Relaxed crystal structures

Tl (Im-3m), relaxed in r2SCAN:
{"group": "Im-3m", "cell": {"a": 3.919}, "sites": [["Tl", "2a", 0, 0, 0]]}

TlO (R-3m), relaxed in r2SCAN:
{"group": "R-3m", "cell": {"a": 3.465, "c": 19.184}, "sites": [["Tl", "3a", 0, 0, 0], ["Tl", "3b", 0, 0, 0.5], ["O", "6c", 0, 0, 0.2277]]}

TlSb (F-43m), relaxed in r2SCAN:
{"group": "F-43m", "cell": {"a": 6.697}, "sites": [["Tl", "4a", 0, 0, 0], ["Sb", "4c", 0.25, 0.25, 0.25]]}

TlS (R-3m), relaxed in r2SCAN:
{"group": "R-3m", "cell": {"a": 3.998, "c": 21.939}, "sites": [["Tl", "3a", 0, 0, 0], ["Tl", "3b", 0, 0, 0.5], ["S", "6c", 0, 0, 0.235]]}

TlSe (R-3m), relaxed in r2SCAN:
{"group": "R-3m", "cell": {"a": 4.193, "c": 22.043}, "sites": [["Tl", "3a", 0, 0, 0], ["Tl", "3b", 0, 0, 0.5], ["Se", "6c", 0, 0, 0.239]]}

TlS (R3m), relaxed in r2SCAN:
{"group": "R3m", "cell": {"a": 3.97, "c": 22.26}, "sites": [["Tl", "3a", 0, 0, 0.17], ["Tl", "3a", 0, 0, 0.0003], ["S", "3a", 0, 0, 0.401], ["S", "3a", 0, 0, 0.5985]]}
